Relaxed structures from a DFT study of Al(CH3CH(CH2)CH3)F2 adsorbed on Al-terminated γ-TiAl(110)

They can include metastable forms and reference structures, such as a clean host or a free molecule. Learned potentials proposed many of the starting structures, and made any amorphous part.

A slab (Al49C4F2H9Ti36), relaxed in rev-vdW-DF2 with the first 48 atoms held:
100
Lattice="12.1905 0 0 -4.0635 11.2331 0 0 0 27.5" pbc="T T F"
Al 0 1.404 6
Al 4.064 1.404 6
Al 8.127 1.404 6
Al 0 4.212 6
Al 4.064 4.212 6
Al 8.127 4.212 6
Al 0 7.021 6
Al 4.064 7.021 6
Al 8.127 7.021 6
Al 0 9.829 6
Al 4.064 9.829 6
Al 8.127 9.829 6
Ti 2.032 0 7.404
Ti 6.095 0 7.404
Ti 10.159 0 7.404
Ti 2.032 2.808 7.404
Ti 6.095 2.808 7.404
Ti 10.159 2.808 7.404
Ti -2.032 5.617 7.404
Ti 2.032 5.617 7.404
Ti 6.095 5.617 7.404
Ti -2.032 8.425 7.404
Ti 2.032 8.425 7.404
Ti 6.095 8.425 7.404
Al 0 1.404 8.808
Al 4.064 1.404 8.808
Al 8.127 1.404 8.808
Al 0 4.212 8.808
Al 4.064 4.212 8.808
Al 8.127 4.212 8.808
Al 0 7.021 8.808
Al 4.064 7.021 8.808
Al 8.127 7.021 8.808
Al 0 9.829 8.808
Al 4.064 9.829 8.808
Al 8.127 9.829 8.808
Ti 2.032 0 10.212
Ti 6.095 0 10.212
Ti 10.159 0 10.212
Ti 2.032 2.808 10.212
Ti 6.095 2.808 10.212
Ti 10.159 2.808 10.212
Ti -2.032 5.617 10.212
Ti 2.032 5.617 10.212
Ti 6.095 5.617 10.212
Ti -2.032 8.425 10.212
Ti 2.032 8.425 10.212
Ti 6.095 8.425 10.212
Al 0.011 1.414 11.648
Al 4.055 1.411 11.648
Al 8.126 1.39 11.65
Al 0.002 4.211 11.634
Al 4.062 4.21 11.628
Al 8.125 4.201 11.632
Al -0.002 7.017 11.633
Al 4.068 7.028 11.629
Al 8.125 7.02 11.628
Al -0.002 9.828 11.631
Al 4.062 9.84 11.646
Al 8.13 9.831 11.628
Ti 2.036 0.007 13.033
Ti 2.043 5.628 13.031
Ti 6.109 5.615 13.033
Ti 10.132 5.609 13.04
Ti -2.036 8.419 13.029
Ti 2.035 8.425 13.043
Ti 6.097 8.433 13.037
Ti 6.036 0.005 13.091
Ti 10.213 0.008 13.086
Ti 2.035 2.828 13.107
Ti 6.098 2.787 13.057
Ti 10.153 2.792 13.06
Al -0.026 4.239 14.33
Al 4.099 4.234 14.321
Al 4.083 7.029 14.347
Al 8.125 1.387 14.387
Al 8.119 4.2 14.371
Al -0.012 7.011 14.353
Al 8.123 7.018 14.356
Al -0.018 9.799 14.363
Al 4.064 9.837 14.363
Al 8.141 9.803 14.354
Al -0.03 1.381 14.519
Al 4.082 1.387 14.534
Al 2.008 2.667 15.958
F 0.607 1.478 16.279
F 3.452 1.554 16.31
H 2.551 5.691 16.525
H 4.512 4.207 17.106
C 1.772 3.92 17.471
H 0.693 4.175 17.468
C 2.6 5.21 17.526
C 4.069 4.913 17.833
H 4.682 5.829 17.819
H 0.99 6.477 18.281
H 1.926 3.338 18.402
C 2.032 6.221 18.527
H 2.618 7.154 18.533
H 4.17 4.45 18.828
H 2.043 5.806 19.548

A slab (Al49C4F2H9Ti36), relaxed in rev-vdW-DF2 with the first 48 atoms held:
100
Lattice="12.1905 0 0 -4.0635 11.2331 0 0 0 27.5" pbc="T T F"
Al 0 1.404 6
Al 4.064 1.404 6
Al 8.127 1.404 6
Al 0 4.212 6
Al 4.064 4.212 6
Al 8.127 4.212 6
Al 0 7.021 6
Al 4.064 7.021 6
Al 8.127 7.021 6
Al 0 9.829 6
Al 4.064 9.829 6
Al 8.127 9.829 6
Ti 2.032 0 7.404
Ti 6.095 0 7.404
Ti 10.159 0 7.404
Ti 2.032 2.808 7.404
Ti 6.095 2.808 7.404
Ti 10.159 2.808 7.404
Ti -2.032 5.617 7.404
Ti 2.032 5.617 7.404
Ti 6.095 5.617 7.404
Ti -2.032 8.425 7.404
Ti 2.032 8.425 7.404
Ti 6.095 8.425 7.404
Al 0 1.404 8.808
Al 4.064 1.404 8.808
Al 8.127 1.404 8.808
Al 0 4.212 8.808
Al 4.064 4.212 8.808
Al 8.127 4.212 8.808
Al 0 7.021 8.808
Al 4.064 7.021 8.808
Al 8.127 7.021 8.808
Al 0 9.829 8.808
Al 4.064 9.829 8.808
Al 8.127 9.829 8.808
Ti 2.032 0 10.212
Ti 6.095 0 10.212
Ti 10.159 0 10.212
Ti 2.032 2.808 10.212
Ti 6.095 2.808 10.212
Ti 10.159 2.808 10.212
Ti -2.032 5.617 10.212
Ti 2.032 5.617 10.212
Ti 6.095 5.617 10.212
Ti -2.032 8.425 10.212
Ti 2.032 8.425 10.212
Ti 6.095 8.425 10.212
Al 4.074 1.413 11.648
Al 8.118 1.412 11.648
Al -0.002 4.201 11.632
Al 4.066 4.21 11.629
Al 8.127 4.211 11.634
Al -0.003 7.02 11.628
Al 4.06 7.019 11.628
Al 8.132 7.026 11.634
Al 0.001 9.832 11.63
Al 4.061 9.828 11.629
Al 8.128 9.839 11.646
Al -0.001 1.39 11.65
Ti 6.096 0.009 13.033
Ti -2.014 5.614 13.039
Ti 2.009 5.61 13.034
Ti 6.101 5.628 13.03
Ti -2.03 8.432 13.042
Ti 2.025 8.422 13.026
Ti 6.099 8.422 13.041
Ti 2.087 0.007 13.091
Ti 10.101 0.003 13.087
Ti 2.028 2.788 13.058
Ti 6.096 2.828 13.108
Ti 10.163 2.79 13.06
Al 4.032 4.236 14.319
Al 8.157 4.237 14.333
Al 4.044 7.014 14.339
Al -0.002 1.386 14.387
Al 0.001 4.2 14.371
Al 0.002 7.019 14.357
Al 8.139 7.024 14.361
Al 0.016 9.807 14.361
Al 4.048 9.796 14.356
Al 8.126 9.836 14.364
Al 4.044 1.389 14.532
Al 8.157 1.378 14.522
Al 6.118 2.667 15.959
F 4.675 1.55 16.307
F 7.52 1.482 16.283
H 5.512 5.68 16.544
H 3.585 4.146 17.105
C 6.334 3.921 17.474
H 7.406 4.203 17.469
C 5.473 5.188 17.54
C 4.011 4.853 17.841
H 3.377 5.753 17.837
H 7.046 6.491 18.31
H 6.197 3.33 18.403
C 6.011 6.204 18.553
H 5.399 7.119 18.569
H 3.921 4.375 18.831
H 6.012 5.777 19.569

A slab (Al49C4F2H9Ti36), relaxed in rev-vdW-DF2 with the first 48 atoms held:
100
Lattice="12.1905 0 0 -4.0635 11.2331 0 0 0 27.5" pbc="T T F"
Al 0 1.404 6
Al 4.064 1.404 6
Al 8.127 1.404 6
Al 0 4.212 6
Al 4.064 4.212 6
Al 8.127 4.212 6
Al 0 7.021 6
Al 4.064 7.021 6
Al 8.127 7.021 6
Al 0 9.829 6
Al 4.064 9.829 6
Al 8.127 9.829 6
Ti 2.032 0 7.404
Ti 6.095 0 7.404
Ti 10.159 0 7.404
Ti 2.032 2.808 7.404
Ti 6.095 2.808 7.404
Ti 10.159 2.808 7.404
Ti -2.032 5.617 7.404
Ti 2.032 5.617 7.404
Ti 6.095 5.617 7.404
Ti -2.032 8.425 7.404
Ti 2.032 8.425 7.404
Ti 6.095 8.425 7.404
Al 0 1.404 8.808
Al 4.064 1.404 8.808
Al 8.127 1.404 8.808
Al 0 4.212 8.808
Al 4.064 4.212 8.808
Al 8.127 4.212 8.808
Al 0 7.021 8.808
Al 4.064 7.021 8.808
Al 8.127 7.021 8.808
Al 0 9.829 8.808
Al 4.064 9.829 8.808
Al 8.127 9.829 8.808
Ti 2.032 0 10.212
Ti 6.095 0 10.212
Ti 10.159 0 10.212
Ti 2.032 2.808 10.212
Ti 6.095 2.808 10.212
Ti 10.159 2.808 10.212
Ti -2.032 5.617 10.212
Ti 2.032 5.617 10.212
Ti 6.095 5.617 10.212
Ti -2.032 8.425 10.212
Ti 2.032 8.425 10.212
Ti 6.095 8.425 10.212
Al 0.002 1.411 11.627
Al 4.061 1.395 11.635
Al 8.128 1.4 11.635
Al 0.002 4.222 11.635
Al 4.064 4.212 11.633
Al 8.124 4.207 11.629
Al -0.008 7.028 11.641
Al 4.071 7.021 11.637
Al 8.13 7.02 11.641
Al -0.01 9.82 11.644
Al 4.072 9.832 11.638
Al 8.131 9.828 11.639
Ti 2.042 2.809 13.038
Ti 6.082 2.794 13.037
Ti 10.16 2.821 13.032
Ti 6.111 8.426 13.046
Ti -2.043 11.23 13.043
Ti 10.184 0.009 13.056
Ti 2.04 5.626 13.053
Ti 6.105 5.608 13.053
Ti 10.152 5.62 13.053
Ti -2.086 8.42 13.126
Ti 2.061 8.427 13.06
Ti 2.031 11.222 13.06
Al -0.004 1.442 14.345
Al 8.112 4.177 14.343
Al 4.058 1.395 14.369
Al 8.133 1.401 14.356
Al 0.009 4.222 14.358
Al 4.067 4.21 14.363
Al 0.014 7.023 14.361
Al 4.09 7.021 14.381
Al 0.002 9.824 14.358
Al 4.094 9.833 14.378
Al 8.037 6.955 14.484
Al 8.054 9.895 14.487
Al -2.312 8.412 15.96
F 8.56 7.123 16.27
F 8.604 9.733 16.272
H 0.409 7.135 16.624
H -1.559 5.681 17.202
C -1.097 8.416 17.52
H -0.553 9.382 17.514
C -0.094 7.259 17.622
C -0.783 5.933 17.943
H -0.059 5.103 17.971
H 1.578 8.469 18.331
H -1.727 8.437 18.431
H 1.768 6.723 18.639
C 1.041 7.549 18.607
H -1.272 5.988 18.929
H 0.636 7.687 19.623

A slab (Al49C4F2H9Ti36), relaxed in rev-vdW-DF2 with the first 48 atoms held:
100
Lattice="12.1905 0 0 -4.0635 11.2331 0 0 0 27.5" pbc="T T F"
Al 0 1.404 6
Al 4.064 1.404 6
Al 8.127 1.404 6
Al 0 4.212 6
Al 4.064 4.212 6
Al 8.127 4.212 6
Al 0 7.021 6
Al 4.064 7.021 6
Al 8.127 7.021 6
Al 0 9.829 6
Al 4.064 9.829 6
Al 8.127 9.829 6
Ti 2.032 0 7.404
Ti 6.095 0 7.404
Ti 10.159 0 7.404
Ti 2.032 2.808 7.404
Ti 6.095 2.808 7.404
Ti 10.159 2.808 7.404
Ti -2.032 5.617 7.404
Ti 2.032 5.617 7.404
Ti 6.095 5.617 7.404
Ti -2.032 8.425 7.404
Ti 2.032 8.425 7.404
Ti 6.095 8.425 7.404
Al 0 1.404 8.808
Al 4.064 1.404 8.808
Al 8.127 1.404 8.808
Al 0 4.212 8.808
Al 4.064 4.212 8.808
Al 8.127 4.212 8.808
Al 0 7.021 8.808
Al 4.064 7.021 8.808
Al 8.127 7.021 8.808
Al 0 9.829 8.808
Al 4.064 9.829 8.808
Al 8.127 9.829 8.808
Ti 2.032 0 10.212
Ti 6.095 0 10.212
Ti 10.159 0 10.212
Ti 2.032 2.808 10.212
Ti 6.095 2.808 10.212
Ti 10.159 2.808 10.212
Ti -2.032 5.617 10.212
Ti 2.032 5.617 10.212
Ti 6.095 5.617 10.212
Ti -2.032 8.425 10.212
Ti 2.032 8.425 10.212
Ti 6.095 8.425 10.212
Al 0.008 1.407 11.638
Al 4.068 1.403 11.639
Al 8.117 1.396 11.643
Al 0.001 4.209 11.635
Al 4.065 4.22 11.627
Al 8.124 4.204 11.635
Al -0.003 7.016 11.629
Al 4.066 7.031 11.635
Al 8.128 7.021 11.633
Al 0.004 9.829 11.641
Al 4.056 9.837 11.641
Al 8.134 9.829 11.637
Ti 2.047 0.001 13.047
Ti 6.083 2.806 13.043
Ti 2.033 5.629 13.032
Ti 6.105 5.618 13.038
Ti 10.146 5.604 13.037
Ti 10.188 0.003 13.06
Ti 2.056 2.818 13.055
Ti 10.159 2.798 13.06
Ti -2.02 8.417 13.054
Ti 2.026 8.429 13.053
Ti 6.103 8.435 13.053
Ti 1.978 11.23 13.126
Al 4.059 4.25 14.344
Al -0.014 6.986 14.344
Al 0.031 1.408 14.378
Al 8.129 1.401 14.356
Al 0.006 4.21 14.356
Al 8.122 4.204 14.369
Al 4.072 7.031 14.359
Al 8.13 7.019 14.363
Al 4.078 9.832 14.361
Al 8.153 9.83 14.381
Al 3.989 1.471 14.486
Al -0.086 9.764 14.486
Al 1.754 11.228 15.959
F 4.535 1.31 16.271
F 0.446 9.931 16.271
H 4.494 9.997 16.618
H 2.558 8.517 17.252
C 7.038 0.028 17.515
H 7.559 1.005 17.5
C 4.002 10.127 17.621
H 4.086 7.977 17.995
C 3.345 8.792 17.972
H 9.723 0.15 18.282
H 6.411 0.042 18.428
H 5.89 9.646 18.618
C 5.145 10.457 18.583
H 2.877 8.85 18.968
H 4.754 10.605 19.603

A slab (Al49C4F2H9Ti36), relaxed in rev-vdW-DF2 with the first 48 atoms held:
100
Lattice="12.1905 0 0 -4.0635 11.2331 0 0 0 27.5" pbc="T T F"
Al 0 1.404 6
Al 4.064 1.404 6
Al 8.127 1.404 6
Al 0 4.212 6
Al 4.064 4.212 6
Al 8.127 4.212 6
Al 0 7.021 6
Al 4.064 7.021 6
Al 8.127 7.021 6
Al 0 9.829 6
Al 4.064 9.829 6
Al 8.127 9.829 6
Ti 2.032 0 7.404
Ti 6.095 0 7.404
Ti 10.159 0 7.404
Ti 2.032 2.808 7.404
Ti 6.095 2.808 7.404
Ti 10.159 2.808 7.404
Ti -2.032 5.617 7.404
Ti 2.032 5.617 7.404
Ti 6.095 5.617 7.404
Ti -2.032 8.425 7.404
Ti 2.032 8.425 7.404
Ti 6.095 8.425 7.404
Al 0 1.404 8.808
Al 4.064 1.404 8.808
Al 8.127 1.404 8.808
Al 0 4.212 8.808
Al 4.064 4.212 8.808
Al 8.127 4.212 8.808
Al 0 7.021 8.808
Al 4.064 7.021 8.808
Al 8.127 7.021 8.808
Al 0 9.829 8.808
Al 4.064 9.829 8.808
Al 8.127 9.829 8.808
Ti 2.032 0 10.212
Ti 6.095 0 10.212
Ti 10.159 0 10.212
Ti 2.032 2.808 10.212
Ti 6.095 2.808 10.212
Ti 10.159 2.808 10.212
Ti -2.032 5.617 10.212
Ti 2.032 5.617 10.212
Ti 6.095 5.617 10.212
Ti -2.032 8.425 10.212
Ti 2.032 8.425 10.212
Ti 6.095 8.425 10.212
Al -0.003 1.402 11.629
Al 4.064 1.415 11.643
Al 8.129 1.406 11.629
Al -0.009 4.219 11.648
Al 4.062 4.2 11.649
Al 8.137 4.222 11.649
Al -0.001 7.016 11.63
Al 4.062 7.01 11.633
Al 8.13 7.018 11.635
Al 0.005 9.835 11.628
Al 4.062 9.828 11.628
Al 8.125 9.825 11.633
Ti 6.096 0.007 13.036
Ti 10.159 2.814 13.035
Ti -2.019 8.435 13.03
Ti 2.044 8.423 13.034
Ti 6.072 8.417 13.041
Ti -2.026 11.231 13.04
Ti 6.09 11.228 13.03
Ti 1.979 2.81 13.085
Ti 6.145 2.816 13.085
Ti -2.026 5.631 13.115
Ti 2.034 5.599 13.059
Ti 6.09 5.601 13.062
Al 0.031 7.043 14.337
Al 8.105 7.046 14.33
Al 0.015 9.839 14.346
Al -0.013 1.37 14.355
Al 4.065 1.412 14.362
Al 8.138 1.38 14.356
Al 4.061 4.196 14.387
Al 4.054 7.011 14.373
Al 4.059 9.826 14.356
Al 8.119 9.818 14.351
Al 0.034 4.183 14.519
Al 8.092 4.192 14.523
Al 10.16 5.422 15.959
F -0.611 4.268 16.288
F 8.715 4.314 16.302
H -0.169 7.606 16.618
H 9.399 7.469 17.244
C -1.988 6.733 17.439
H -1.478 9.485 17.534
C -0.649 7.467 17.625
H 0.502 5.652 18.046
C -0.828 8.88 18.186
H 0.138 9.401 18.289
H 9.921 6.227 18.382
C 0.342 6.657 18.462
H 1.317 7.163 18.522
H -1.299 8.836 19.182
H -0.041 6.538 19.489
